Relaxed crystal structures

TmCuPb (P63mc), relaxed in r2SCAN:
{"group": "P6_3mc", "cell": {"a": 4.532, "c": 7.274}, "sites": [["Tm", "2a", 0, 0, 0], ["Cu", "2b", "1/3", "2/3", 0.1649], ["Pb", "2b", "1/3", "2/3", 0.7692]]}

TmCuPb (F-43m), relaxed in r2SCAN:
{"group": "F-43m", "cell": {"a": 6.448}, "sites": [["Tm", "4a", 0, 0, 0], ["Cu", "4c", 0.25, 0.25, 0.25], ["Pb", "4b", 0.5, 0.5, 0.5]]}

TmCuGe (P63mc), relaxed in r2SCAN:
{"group": "P6_3mc", "cell": {"a": 4.205, "c": 7.022}, "sites": [["Tm", "2a", 0, 0, 0], ["Cu", "2b", "1/3", "2/3", 0.2061], ["Ge", "2b", "1/3", "2/3", 0.7778]]}

CeCuPb (P63mc), relaxed in r2SCAN:
{"group": "P6_3mc", "cell": {"a": 4.685, "c": 7.72}, "sites": [["Ce", "2a", 0, 0, 0], ["Cu", "2b", "1/3", "2/3", 0.1851], ["Pb", "2b", "1/3", "2/3", 0.7694]]}

LuCuGe (Pnma), relaxed in PBEsol:
{"group": "Pnma", "cell": {"a": 6.779, "b": 4.14, "c": 7.291}, "sites": [["Lu", "4c", 0.0021, 0.25, 0.7072], ["Cu", "4c", 0.1765, 0.25, 0.0756], ["Ge", "4c", 0.2781, 0.25, 0.4036]]}

ScCuSn (Pnma), relaxed in PBEsol:
{"group": "Pnma", "cell": {"a": 6.721, "b": 4.366, "c": 7.556}, "sites": [["Sc", "4c", -0.0015, 0.25, 0.7223], ["Cu", "4c", 0.182, 0.25, 0.0802], ["Sn", "4c", 0.2704, 0.25, 0.4103]]}

ScCuPb (P63mc), relaxed in r2SCAN:
{"group": "P6_3mc", "cell": {"a": 4.445, "c": 7.023}, "sites": [["Sc", "2a", 0, 0, 0], ["Cu", "2b", "1/3", "2/3", 0.161], ["Pb", "2b", "1/3", "2/3", 0.7678]]}
